Relaxed structures from a DFT study of these cases:
- Mg on In's site with added H near the interface of amorphous Al2O3 on bixbyite In2O3(001)
- Mg on In's site near the interface of amorphous Al2O3 on bixbyite In2O3(001)

They can include metastable forms and reference structures, such as a clean host or a free molecule. Learned potentials proposed many of the starting structures, and made any amorphous part.

A periodic cell (Al44In47MgO138, charge +1), relaxed in r2SCAN:
230
Lattice="10.1571 0 0 0 10.1571 0 0 0 26.5713" pbc="T T T"
O 6.499 4.044 0.109
O 1.968 4.53 0.268
O 3.884 9.485 0.339
In 2.682 7.782 0.938
In 7.881 2.706 1.104
In 0.088 4.975 1.069
In 7.604 7.767 1.129
In 0.216 9.844 1.052
In 5.295 0.586 1.238
In 2.71 2.797 1.226
In 5.348 5.442 1.243
O 9.319 1.254 2.087
O 1.202 6.45 2.131
O 6.313 9.11 2.125
O 4.207 4.044 2.223
O 4.008 6.803 2.323
O 1.722 9.182 2.403
O 3.667 1.349 2.54
O 8.744 4.145 2.47
O 6.794 6.35 2.51
O 9.076 8.674 2.457
O 6.509 1.755 2.618
O 1.376 3.643 2.675
In 7.831 0.135 3.312
In 2.658 5.258 3.3
In 0.485 7.778 3.635
In 5.517 7.771 3.648
In 9.977 2.686 3.668
In 4.919 2.688 3.755
In 2.663 0.168 3.979
In 7.794 5.235 4.041
O 4.006 8.736 4.747
O 1.348 1.718 4.83
O 6.444 3.691 4.826
O 9.11 6.821 4.781
O 6.793 9.204 4.845
O 8.745 1.281 4.869
O 3.656 4.153 4.901
O 1.734 6.369 4.873
O 6.317 6.449 5.219
O 1.252 9.126 5.207
O 4.094 1.348 5.277
O 9.209 4.043 5.251
In 0.158 0.519 6.214
In 2.678 2.723 6.211
In 7.781 2.713 6.218
In 5.223 4.912 6.221
In 0.161 5.602 6.202
In 2.676 7.789 6.2
In 7.757 7.783 6.18
In 5.229 9.972 6.186
O 6.34 1.367 7.166
O 1.261 4.068 7.207
O 4.107 6.45 7.189
O 9.185 9.137 7.159
O 8.73 6.372 7.523
O 3.652 9.214 7.537
O 1.704 1.311 7.595
O 6.795 4.136 7.568
O 1.348 6.834 7.645
O 6.418 8.745 7.614
O 9.107 1.753 7.658
O 4.021 3.672 7.663
In 7.756 0.158 8.364
In 2.693 5.254 8.416
In 5.562 2.703 8.737
In 4.88 7.793 8.734
In 9.956 7.823 8.725
In 0.48 2.747 8.767
In 2.679 0.176 9.077
In 7.788 5.267 9.083
O 6.767 1.24 9.912
O 4.014 1.736 9.914
O 9.12 3.734 9.917
O 6.423 6.825 9.864
O 1.341 8.796 9.873
O 8.731 9.268 9.944
O 1.712 4.162 9.985
O 3.663 6.383 9.953
O 6.381 4.027 10.319
O 9.218 6.5 10.265
O 4.103 9.162 10.306
O 1.227 1.4 10.378
Mg 0.257 5.131 10.98
In 7.825 2.62 11.136
In 5.19 0.525 11.311
In 2.657 2.714 11.265
In 5.273 5.58 11.26
In 2.711 7.832 11.266
In 7.78 7.775 11.263
In 0.133 10.003 11.298
O 4.038 4.055 12.144
O 1.311 6.456 12.236
O 6.289 9.094 12.243
O 9.143 1.425 12.414
O 7.001 6.151 12.547
O 6.44 1.855 12.59
O 9.862 4.223 12.638
O 9.111 8.792 12.649
O 4.134 6.881 12.659
O 1.7 9.2 12.655
O 3.583 1.345 12.824
O 1.145 3.725 12.914
In 7.65 0.119 13.428
In 2.743 5.361 13.356
In 0.436 7.706 13.749
In 4.904 2.747 13.826
In 5.525 7.759 13.96
In 9.919 2.553 14.104
In 7.914 5.346 14.235
In 2.582 0.043 14.276
O 3.765 4.237 14.768
O 8.957 7.009 14.881
O 7.001 8.944 14.895
O 4.162 9.028 15.005
O 5.789 1.21 15.147
O 1.079 1.328 15.127
O 6.704 3.561 15.053
O 8.662 1.104 15.23
O 6.104 6.128 15.229
O 2.101 6.277 15.214
O 9.279 4.131 15.342
O 1.115 8.851 15.445
Al 7.208 1.981 15.788
Al 8.026 8.076 15.977
Al 4.778 0.127 16.095
Al 0.037 0.092 16.155
O 3.355 1.16 16.27
Al 6.019 4.728 16.258
Al 3.018 4.897 16.258
O 1.558 3.827 16.38
Al 0.03 4.745 16.736
Al 1.649 7.287 16.655
Al 1.929 2.066 16.773
O 9.145 9.043 16.967
O 4.61 4.067 17.084
O 0.097 6.471 17.196
O 7.459 4.852 17.379
O 7.067 7.571 17.351
O 7.259 2.054 17.54
O 0.643 1.05 17.564
O 2.827 6.092 17.606
O 5.594 9.874 17.568
O 1.456 8.481 18.02
O 9.75 3.899 18.312
Al 7.984 3.436 18.425
Al 7.595 6.292 18.408
Al 9.873 8.11 18.409
O 2.446 2.786 18.458
Al 4.173 3.194 18.555
Al 5.856 8.271 18.578
Al 6.497 0.796 18.72
O 4.134 7.972 18.942
Al 0.755 0.689 19.312
Al 2.606 8.707 19.344
O 4.998 1.795 19.36
Al 1.088 3.581 19.365
Al 3.33 6.199 19.379
O 6.21 6.585 19.393
O 8.903 6.927 19.458
O 4.28 4.562 19.643
O 6.811 9.392 19.602
O 9.743 9.517 19.635
O 6.917 3.912 19.711
O 2.462 0.259 19.757
O 7.712 1.449 20.005
O 0.307 2.187 20.183
O 1.87 4.888 20.233
O 2.1 7.321 20.289
Al 5.939 5.322 20.602
Al 8.227 9.831 20.669
Al 3.942 1.009 20.773
Al 6.501 2.57 20.914
O 4.292 6.263 21.206
Al 8.571 6.78 21.271
Al 3.704 4.241 21.419
O 3.109 2.479 21.499
Al 9.287 2.275 21.59
Al 1.666 6.168 21.641
O 5.553 1.224 21.722
O 7.309 5.675 21.734
O 5.455 3.943 21.781
O 7.9 8.37 21.8
O 3.75 9.498 21.764
O 9.167 0.542 22.017
O 10.058 6.115 22.006
O 7.774 2.956 22.092
Al 4 7.72 22.193
O 0.167 3.396 22.515
O 2.505 4.681 22.677
Al 1.847 2.862 22.82
O 1.498 0.976 22.929
O 2.406 7.359 22.855
Al 6.948 4.239 23.085
Al 2.941 10.155 23.195
Al 6.95 8.297 23.348
Al 0.013 0.08 23.398
Al 9.966 4.96 23.413
Al 5.74 1.19 23.473
O 5.227 7.744 23.487
O 0.117 8.575 23.945
O 6.911 10.027 23.976
O 4.115 0.931 24.109
O 6.176 2.736 24.153
O 8.439 4.67 24.169
O 6.13 5.396 24.163
O 7.958 7.374 24.434
Al 1.763 7.714 24.536
O 1.683 3.157 24.6
O 0.867 5.879 24.562
O 2.502 9.361 24.653
O 9.505 1.067 24.774
Al 4.841 6.37 24.885
Al 2.342 4.883 25.156
O 4.122 4.597 25.306
Al 7.494 5.793 25.266
Al 7.936 0.365 25.369
O 3.144 6.821 25.441
Al 9.456 7.778 25.39
Al 0.484 2.262 25.568
Al 5.285 3.282 25.567
Al 3.24 0.485 25.742
O 6.03 6.747 26.283
O 0.886 8.083 26.318
O 8.619 9.158 26.298
O 4.234 2.02 26.424
O 1.605 1.181 26.523
O 6.954 1.187 26.511
O 8.8 6.347 26.541
O 9.604 3.237 26.55

A periodic cell (Al44In47MgO138, net moment 1 μB), relaxed in r2SCAN:
230
Lattice="10.1571 0 0 0 10.1571 0 0 0 26.5713" pbc="T T T"
O 6.685 4.107 0.053
O 2.103 4.516 0.141
O 3.888 9.336 0.315
In 0.177 4.928 1.009
In 2.617 7.716 0.979
In 0.204 9.788 1.069
In 7.944 2.699 1.169
In 2.748 2.759 1.183
In 5.3 5.397 1.171
In 7.62 7.704 1.177
In 5.249 0.488 1.299
O 9.315 1.217 2.068
O 1.205 6.401 2.112
O 6.325 9.064 2.128
O 4.253 3.965 2.187
O 3.994 6.739 2.3
O 1.715 9.132 2.405
O 3.656 1.295 2.542
O 8.807 4.145 2.47
O 6.758 6.279 2.489
O 9.087 8.632 2.46
O 6.516 1.709 2.583
O 1.396 3.616 2.586
In 7.842 0.104 3.348
In 2.681 5.205 3.319
In 10.017 2.678 3.69
In 0.492 7.732 3.669
In 5.521 7.714 3.676
In 4.939 2.65 3.772
In 2.667 0.132 4.011
In 7.803 5.207 4.051
O 4.008 8.695 4.734
O 8.771 1.268 4.849
O 1.374 1.704 4.816
O 6.468 3.656 4.811
O 9.107 6.796 4.782
O 6.795 9.163 4.838
O 3.68 4.114 4.88
O 1.742 6.34 4.854
O 9.231 4.024 5.239
O 6.335 6.416 5.22
O 1.259 9.101 5.203
O 4.112 1.312 5.265
In 0.174 0.492 6.248
In 2.706 2.693 6.247
In 7.802 2.696 6.248
In 0.168 5.575 6.237
In 2.686 7.76 6.231
In 7.77 7.765 6.227
In 5.245 9.954 6.22
In 5.244 4.887 6.26
O 6.357 1.359 7.165
O 1.288 4.04 7.186
O 4.112 6.429 7.19
O 9.197 9.108 7.17
O 8.744 6.343 7.533
O 3.654 9.205 7.529
O 1.735 1.281 7.577
O 9.144 1.728 7.632
O 6.828 4.129 7.557
O 1.349 6.81 7.634
O 6.423 8.746 7.614
O 4.051 3.655 7.659
In 7.772 0.17 8.412
In 2.687 5.229 8.465
In 0.508 2.735 8.802
In 5.6 2.713 8.796
In 4.877 7.795 8.765
In 9.959 7.758 8.79
In 2.693 0.174 9.116
In 7.825 5.24 9.13
O 6.438 6.832 9.823
O 6.817 1.299 9.934
O 4.027 1.752 9.928
O 9.141 3.683 9.881
O 1.343 8.765 9.867
O 8.742 9.226 9.93
O 1.707 4.151 9.993
O 3.658 6.39 9.956
O 1.27 1.364 10.347
O 6.378 4.078 10.309
O 9.226 6.43 10.334
O 4.094 9.158 10.313
In 5.21 0.549 11.316
In 2.665 2.726 11.337
In 7.843 2.761 11.292
Mg 0.15 4.918 11.293
In 5.27 5.629 11.282
In 2.661 7.802 11.291
In 7.769 7.776 11.271
In 0.131 10.008 11.297
O 4.157 4.059 12.175
O 6.305 9.147 12.205
O 1.232 6.421 12.306
O 9.21 1.384 12.376
O 6.449 1.836 12.61
O 8.826 4.163 12.635
O 6.811 6.383 12.603
O 9.107 8.778 12.641
O 1.687 9.209 12.644
O 4.033 6.901 12.68
O 3.637 1.337 12.843
O 1.421 3.661 12.79
In 7.697 0.156 13.4
In 2.723 5.289 13.366
In 4.947 2.794 13.801
In 0.417 7.72 13.763
In 10.022 2.79 13.889
In 5.515 7.791 13.898
In 7.921 5.327 14.127
In 2.541 0.103 14.247
O 4 4.444 14.84
O 8.946 6.995 14.89
O 6.968 9.009 14.858
O 6.729 3.621 15.026
O 4.145 9.112 14.998
O 1.068 1.444 15.098
O 8.677 1.144 15.193
O 5.793 1.328 15.181
O 2.088 6.306 15.237
O 6.185 6.25 15.262
O 9.354 4.158 15.394
O 1.099 8.924 15.425
Al 7.269 2.059 15.754
Al 7.958 8.075 15.903
Al 4.756 0.24 16.049
Al 10.112 0.199 16.075
Al 5.924 4.769 16.133
O 3.343 1.25 16.339
Al 3.086 5.017 16.279
O 1.655 3.931 16.441
Al 1.686 7.396 16.619
Al 1.882 2.132 16.741
Al 0.089 4.813 16.741
O 9.102 9.066 16.894
O 4.619 4.123 17.161
O 7.398 4.904 17.333
O 0.174 6.538 17.253
O 7.007 7.676 17.346
O 0.577 1.119 17.533
O 7.325 2.119 17.535
O 5.617 10.022 17.514
O 3.034 6.29 17.575
O 1.409 8.588 17.98
Al 7.394 6.324 18.345
Al 9.81 8.118 18.302
Al 7.982 3.557 18.369
O 9.765 4.001 18.366
Al 5.838 8.477 18.448
O 2.382 2.816 18.535
Al 4.108 3.23 18.569
Al 6.526 0.895 18.68
O 4.168 8.247 18.959
O 5.89 6.496 19.222
Al 0.7 0.711 19.259
Al 3.802 6.426 19.262
Al 2.546 8.758 19.28
O 4.992 1.853 19.383
O 8.711 6.946 19.406
Al 1.05 3.588 19.461
O 6.801 9.445 19.561
O 9.704 9.509 19.611
O 6.897 3.949 19.7
O 4.161 4.58 19.704
O 2.396 0.282 19.772
O 7.688 1.463 20.031
O 2.171 7.252 20.107
O 0.24 2.173 20.206
O 1.768 4.705 20.646
Al 5.856 5.279 20.587
Al 8.2 9.867 20.633
Al 3.896 1.008 20.745
Al 6.458 2.57 20.88
O 4.349 6.338 21.198
Al 8.442 6.801 21.205
Al 1.493 6.309 21.419
O 3.054 2.414 21.528
Al 3.574 4.215 21.469
Al 9.252 2.284 21.611
O 5.52 1.199 21.709
O 7.166 5.744 21.737
O 5.394 3.92 21.771
O 7.851 8.401 21.775
O 3.695 9.481 21.758
O 9.935 6.147 21.936
O 9.107 0.547 22.036
O 7.738 3.008 22.064
Al 3.941 7.727 22.165
O 0.161 3.371 22.601
O 2.301 7.292 22.725
Al 1.858 2.784 22.903
O 1.445 0.907 22.965
Al 6.812 4.214 23.066
O 2.792 4.443 23.068
Al 2.899 10.12 23.186
Al 6.956 8.32 23.325
Al 10.104 0.041 23.395
Al 5.69 1.154 23.441
Al 9.86 4.962 23.362
O 5.207 7.818 23.467
O 0.045 8.528 23.939
O 6.882 10.021 23.991
O 4.087 0.857 24.126
O 6.159 2.693 24.121
O 8.301 4.696 24.115
O 5.901 5.327 24.241
O 7.853 7.32 24.444
O 0.835 5.793 24.478
Al 1.702 7.581 24.468
O 2.519 9.213 24.603
O 1.714 2.974 24.679
O 9.466 1.019 24.795
Al 4.897 6.656 24.85
Al 2.452 4.754 24.927
O 3.168 6.637 25.229
Al 7.884 0.381 25.386
Al 7.412 5.685 25.355
Al 9.378 7.748 25.384
Al 0.486 2.152 25.594
O 4.274 4.352 25.585
Al 3.224 0.349 25.738
Al 5.523 2.99 25.726
O 6.006 6.789 26.291
O 0.869 7.982 26.274
O 8.558 9.155 26.311
O 6.859 1.351 26.413
O 1.599 1.043 26.535
O 4.258 1.859 26.469
O 9.652 3.199 26.549
O 8.78 6.313 26.528

A periodic cell (Al44In47MgO138, charge +1), relaxed in HSE06:
230
Lattice="10.1571 0 0 0 10.1571 0 0 0 26.5713" pbc="T T T"
O 6.45 4.005 0.158
O 1.95 4.5 0.266
O 3.872 9.494 0.356
In 2.679 7.788 0.951
In 7.87 2.697 1.114
In 0.084 4.959 1.083
In 7.614 7.766 1.145
In 0.212 9.848 1.073
In 5.293 0.58 1.246
In 2.712 2.793 1.243
In 5.356 5.44 1.264
O 9.31 1.25 2.101
O 1.196 6.438 2.137
O 6.316 9.101 2.133
O 4.195 4.05 2.238
O 4.007 6.801 2.325
O 1.714 9.178 2.413
O 8.739 4.138 2.475
O 6.796 6.351 2.52
O 9.076 8.676 2.472
O 3.665 1.347 2.552
O 6.498 1.737 2.628
O 1.373 3.635 2.684
In 7.824 0.133 3.325
In 2.653 5.25 3.307
In 0.484 7.769 3.641
In 9.976 2.678 3.675
In 5.521 7.769 3.658
In 4.913 2.685 3.761
In 2.663 0.161 3.989
In 7.79 5.229 4.049
O 1.345 1.704 4.833
O 6.44 3.686 4.825
O 9.108 6.814 4.79
O 4.01 8.729 4.756
O 8.746 1.276 4.874
O 3.657 4.144 4.908
O 1.733 6.366 4.869
O 6.792 9.194 4.857
O 9.202 4.039 5.243
O 6.318 6.443 5.226
O 1.257 9.118 5.209
O 4.095 1.338 5.28
In 0.158 0.508 6.221
In 2.674 2.711 6.212
In 7.781 2.709 6.218
In 5.224 4.903 6.23
In 0.157 5.593 6.195
In 2.679 7.779 6.2
In 7.757 7.776 6.194
In 5.228 9.963 6.193
O 6.341 1.356 7.169
O 1.251 4.054 7.187
O 4.102 6.437 7.202
O 9.185 9.128 7.171
O 8.731 6.36 7.532
O 3.653 9.204 7.547
O 1.702 1.302 7.595
O 6.804 4.124 7.559
O 1.347 6.823 7.622
O 6.419 8.744 7.629
O 9.108 1.749 7.651
O 4.016 3.663 7.657
In 7.76 0.172 8.369
In 2.663 5.236 8.408
In 5.54 2.673 8.726
In 4.872 7.79 8.733
In 9.975 7.791 8.724
In 0.476 2.746 8.772
In 2.675 0.171 9.085
In 7.814 5.235 9.09
O 6.762 1.244 9.929
O 3.996 1.716 9.938
O 3.628 6.382 9.943
O 6.408 6.81 9.886
O 1.343 8.776 9.88
O 8.747 9.267 9.923
O 9.126 3.694 9.958
O 1.696 4.155 9.959
O 6.321 4.022 10.238
O 9.245 6.473 10.268
O 4.092 9.133 10.322
O 1.227 1.373 10.356
In 7.736 2.705 11.196
Mg 0.198 4.99 11.156
In 5.193 5.528 11.174
In 7.811 7.795 11.186
In 5.187 0.492 11.301
In 2.609 2.714 11.302
In 2.688 7.799 11.278
In 0.134 10.018 11.274
O 4.079 4.016 12.149
O 6.31 9.01 12.247
O 1.277 6.438 12.301
O 9.142 1.504 12.407
O 8.249 4.74 12.386
O 7.229 5.837 12.35
O 6.407 1.775 12.6
O 9.105 8.823 12.615
O 1.696 9.189 12.65
O 1.203 3.699 12.696
O 4.181 6.82 12.657
O 3.594 1.301 12.848
In 2.697 5.247 13.348
In 7.668 0.124 13.412
In 0.413 7.734 13.74
In 4.897 2.709 13.825
In 10.12 2.618 13.955
In 5.426 7.822 14.013
In 2.563 0.044 14.273
In 7.927 5.302 14.419
O 3.84 4.255 14.783
O 8.905 7.049 14.839
O 6.964 8.963 14.88
O 1.092 1.339 15.116
O 6.731 3.549 15.092
O 4.122 9.057 15.056
O 8.69 1.095 15.199
O 5.79 1.23 15.181
O 6.085 6.111 15.155
O 2.138 6.256 15.219
O 9.421 4.116 15.252
O 1.088 8.857 15.425
Al 7.248 1.96 15.786
Al 8.002 8.112 15.963
Al 0.005 0.125 16.122
Al 4.769 0.163 16.124
Al 5.957 4.712 16.226
O 3.357 1.182 16.291
Al 3.038 4.904 16.26
O 1.606 3.813 16.376
Al 0.084 4.721 16.71
Al 1.64 7.262 16.651
Al 1.93 2.06 16.783
O 9.133 9.054 16.952
O 4.592 4.075 17.112
O 0.085 6.447 17.139
O 7.442 4.863 17.331
O 7.04 7.572 17.319
O 0.639 1.044 17.549
O 7.292 2.038 17.544
O 2.82 6.089 17.613
O 5.59 9.883 17.582
O 1.441 8.456 18.015
O 9.748 3.898 18.274
Al 7.976 3.457 18.389
Al 7.588 6.3 18.376
Al 9.855 8.141 18.396
O 2.429 2.776 18.475
Al 4.153 3.189 18.572
Al 5.848 8.274 18.577
Al 6.503 0.798 18.732
O 4.128 7.974 18.938
Al 0.753 0.701 19.301
Al 2.596 8.703 19.336
O 4.994 1.797 19.366
Al 1.074 3.589 19.361
Al 3.316 6.196 19.387
O 6.208 6.58 19.37
O 8.895 6.94 19.427
O 6.822 9.384 19.591
O 9.738 9.531 19.623
O 6.924 3.911 19.692
O 4.271 4.559 19.652
O 2.453 0.253 19.753
O 7.697 1.435 20.032
O 0.285 2.196 20.168
O 1.852 4.907 20.207
O 2.11 7.33 20.301
Al 5.939 5.326 20.59
Al 8.227 9.835 20.67
Al 3.935 1.011 20.783
Al 6.497 2.575 20.914
O 4.293 6.267 21.2
Al 8.569 6.785 21.253
Al 3.709 4.241 21.421
O 3.103 2.483 21.499
Al 9.275 2.273 21.585
Al 1.668 6.169 21.64
O 5.539 1.237 21.73
O 7.31 5.68 21.715
O 5.46 3.951 21.774
O 7.899 8.372 21.794
O 3.743 9.506 21.772
O 9.178 0.542 22.017
O 10.056 6.123 21.993
O 7.767 2.961 22.093
Al 3.993 7.722 22.192
O 0.157 3.401 22.499
O 2.49 4.681 22.65
Al 1.834 2.868 22.813
O 1.501 0.983 22.939
O 2.409 7.356 22.861
Al 6.949 4.248 23.086
Al 2.944 0.006 23.206
Al 6.945 8.312 23.343
Al 0.017 0.089 23.407
Al 9.974 4.967 23.402
Al 5.736 1.204 23.479
O 5.228 7.746 23.478
O 0.125 8.586 23.958
O 6.909 10.04 23.976
O 4.116 0.935 24.122
O 6.168 2.748 24.161
O 8.442 4.701 24.157
O 6.137 5.407 24.166
O 7.96 7.412 24.437
Al 1.77 7.715 24.544
O 1.659 3.169 24.589
O 0.879 5.881 24.552
O 2.508 9.364 24.659
O 9.501 1.072 24.779
Al 4.838 6.36 24.895
Al 2.331 4.88 25.166
Al 7.504 5.838 25.244
O 4.111 4.596 25.283
Al 7.935 0.367 25.375
Al 9.462 7.802 25.402
O 3.146 6.821 25.46
Al 0.478 2.272 25.577
Al 5.268 3.28 25.578
Al 3.233 0.489 25.754
O 6.033 6.728 26.289
O 0.891 8.092 26.329
O 8.625 9.171 26.317
O 4.22 2.018 26.434
O 1.595 1.188 26.531
O 6.95 1.177 26.521
O 8.8 6.364 26.538
O 9.586 3.235 26.56

A periodic cell (Al44In47MgO138, charge +1), relaxed in HSE06:
230
Lattice="10.1571 0 0 0 10.1571 0 0 0 26.5713" pbc="T T T"
O 9.601 3.226 0.006
O 6.45 3.988 0.183
O 1.962 4.499 0.279
O 3.884 9.49 0.368
In 2.695 7.784 0.959
In 7.883 2.687 1.127
In 0.096 4.952 1.098
In 0.228 9.837 1.085
In 2.724 2.786 1.248
In 7.63 7.757 1.155
In 5.309 0.572 1.251
In 5.377 5.436 1.285
O 9.327 1.237 2.116
O 6.333 9.092 2.144
O 4.202 4.048 2.247
O 1.199 6.432 2.163
O 4.023 6.797 2.339
O 1.727 9.17 2.43
O 8.753 4.132 2.501
O 9.09 8.654 2.501
O 3.678 1.34 2.558
O 6.514 1.724 2.639
O 6.818 6.346 2.551
O 1.385 3.631 2.692
In 7.841 0.121 3.334
In 2.662 5.25 3.316
In 9.992 2.677 3.688
In 0.5 7.764 3.674
In 5.547 7.766 3.679
In 4.927 2.679 3.76
In 2.681 0.157 3.999
In 7.813 5.225 4.083
O 1.362 1.705 4.842
O 6.452 3.68 4.824
O 4.032 8.724 4.765
O 8.765 1.272 4.881
O 3.664 4.141 4.912
O 1.752 6.364 4.896
O 9.134 6.808 4.886
O 6.817 9.187 4.876
O 1.278 9.117 5.23
O 4.113 1.339 5.285
O 9.216 4.042 5.288
O 6.356 6.441 5.271
In 0.178 0.512 6.233
In 2.694 2.712 6.223
In 7.786 2.677 6.215
In 5.213 4.899 6.223
In 0.193 5.59 6.25
In 2.708 7.78 6.223
In 7.779 7.785 6.246
In 5.247 9.966 6.203
O 6.359 1.344 7.191
O 1.287 4.062 7.213
O 4.127 6.436 7.224
O 9.209 9.136 7.192
O 6.781 4.096 7.521
O 3.681 9.212 7.549
O 1.721 1.312 7.594
O 6.444 8.749 7.645
O 9.126 1.742 7.668
O 4.033 3.66 7.673
O 8.799 6.386 7.736
O 1.38 6.827 7.664
In 7.779 0.171 8.422
In 2.7 5.23 8.463
In 5.561 2.67 8.756
In 0.495 2.751 8.781
In 4.918 7.794 8.751
In 10.04 7.851 8.755
In 7.705 5.16 9.038
In 2.711 0.215 9.085
O 6.814 1.292 9.95
O 4.018 1.746 9.949
O 9.101 3.788 9.871
O 6.557 6.8 9.858
O 1.37 8.856 9.854
O 8.738 9.153 9.945
O 1.718 4.129 9.99
O 3.703 6.405 9.964
O 6.314 4.05 10.285
O 4.128 9.164 10.295
O 1.237 1.402 10.379
O 9.766 6.624 10.802
In 2.689 7.874 11.232
In 5.188 0.56 11.333
In 2.665 2.731 11.348
In 7.78 2.752 11.29
Mg 0.142 4.674 11.291
In 5.232 5.592 11.289
In 0.118 10.03 11.321
In 7.701 7.855 11.35
O 0.704 6.628 11.799
O 4.141 4.044 12.236
O 6.238 9.152 12.253
O 9.167 1.409 12.371
O 6.401 1.826 12.632
O 8.741 4.147 12.611
O 6.723 6.402 12.597
O 1.661 9.14 12.645
O 1.348 3.791 12.745
O 3.872 6.85 12.684
O 9.05 8.854 12.668
O 3.576 1.331 12.851
In 7.629 0.166 13.462
In 2.718 5.238 13.461
In 0.325 7.757 13.798
In 4.902 2.724 13.876
In 9.975 2.791 13.882
In 5.453 7.742 13.943
In 7.843 5.306 14.116
In 2.507 0.064 14.276
O 8.814 7.01 14.82
O 3.826 4.292 14.89
O 1.735 6.485 14.875
O 6.902 8.975 14.893
O 1.007 1.454 15.049
O 4.104 9.027 14.983
O 6.679 3.561 15.081
O 8.627 1.117 15.208
O 5.76 1.242 15.209
O 6.066 6.126 15.225
O 9.287 4.158 15.318
O 1.027 8.991 15.415
Al 7.214 1.998 15.799
Al 7.94 8.081 15.94
Al 4.746 0.111 16.079
Al 10.072 0.19 16.08
O 3.299 1.147 16.206
Al 6.027 4.737 16.253
O 1.565 3.858 16.355
Al 3.135 4.68 16.45
Al 1.586 7.299 16.53
Al 1.865 2.055 16.679
Al 0.009 4.763 16.689
O 9.092 9.053 16.915
O 0.071 6.489 17.14
O 4.681 4 17.174
O 7.021 7.578 17.343
O 7.445 4.87 17.391
O 2.824 6.107 17.439
O 0.61 1.065 17.519
O 7.273 2.045 17.561
O 5.532 9.882 17.587
O 1.454 8.45 17.96
O 9.738 3.911 18.275
Al 9.855 8.131 18.334
O 2.45 2.803 18.399
Al 7.973 3.46 18.406
Al 7.589 6.319 18.395
Al 4.18 3.141 18.626
Al 5.832 8.268 18.569
Al 6.498 0.785 18.719
O 4.113 7.911 18.897
Al 0.756 0.69 19.261
Al 1.071 3.586 19.307
Al 3.267 6.179 19.33
Al 2.597 8.697 19.28
O 5.002 1.763 19.401
O 6.223 6.589 19.411
O 8.908 6.947 19.428
O 4.253 4.561 19.648
O 6.811 9.382 19.585
O 9.743 9.523 19.586
O 2.464 0.243 19.727
O 6.91 3.886 19.718
O 7.711 1.421 20.04
O 0.31 2.189 20.142
O 1.828 4.948 20.105
O 2.115 7.34 20.274
Al 5.952 5.323 20.605
Al 8.241 9.819 20.648
Al 3.942 0.989 20.799
Al 6.505 2.553 20.931
O 4.296 6.242 21.227
Al 8.578 6.779 21.242
Al 3.736 4.254 21.432
O 3.116 2.484 21.488
Al 9.277 2.256 21.551
Al 1.669 6.175 21.601
O 7.329 5.666 21.73
O 5.546 1.224 21.753
O 5.47 3.942 21.789
O 7.906 8.365 21.791
O 3.752 9.498 21.779
O 9.203 0.525 21.999
O 10.067 6.12 21.986
O 7.777 2.938 22.107
Al 4.002 7.708 22.194
O 0.155 3.386 22.476
O 2.456 4.681 22.589
Al 1.831 2.864 22.789
O 2.41 7.353 22.849
O 1.52 0.98 22.949
Al 6.975 4.239 23.091
Al 2.958 10.154 23.216
Al 6.96 8.306 23.343
Al 0.027 0.088 23.401
Al 10.001 4.957 23.388
Al 5.752 1.196 23.496
O 5.241 7.734 23.485
O 0.14 8.588 23.97
O 6.924 10.03 23.988
O 4.129 0.925 24.136
O 6.187 2.739 24.179
O 8.472 4.697 24.161
O 6.161 5.392 24.184
O 7.975 7.413 24.448
Al 1.783 7.704 24.536
O 1.651 3.188 24.574
O 0.892 5.886 24.554
O 2.526 9.35 24.667
O 9.512 1.068 24.779
Al 4.856 6.352 24.899
Al 2.336 4.885 25.182
Al 7.532 5.835 25.244
O 4.114 4.586 25.263
Al 7.952 0.358 25.383
Al 9.481 7.8 25.41
O 3.159 6.812 25.465
Al 0.487 2.273 25.572
Al 5.277 3.278 25.583
Al 3.245 0.482 25.761
O 6.049 6.718 26.304
O 0.906 8.088 26.346
O 8.644 9.164 26.334
O 4.232 2.014 26.444
O 1.609 1.19 26.529
O 6.97 1.163 26.536
O 8.816 6.357 26.549
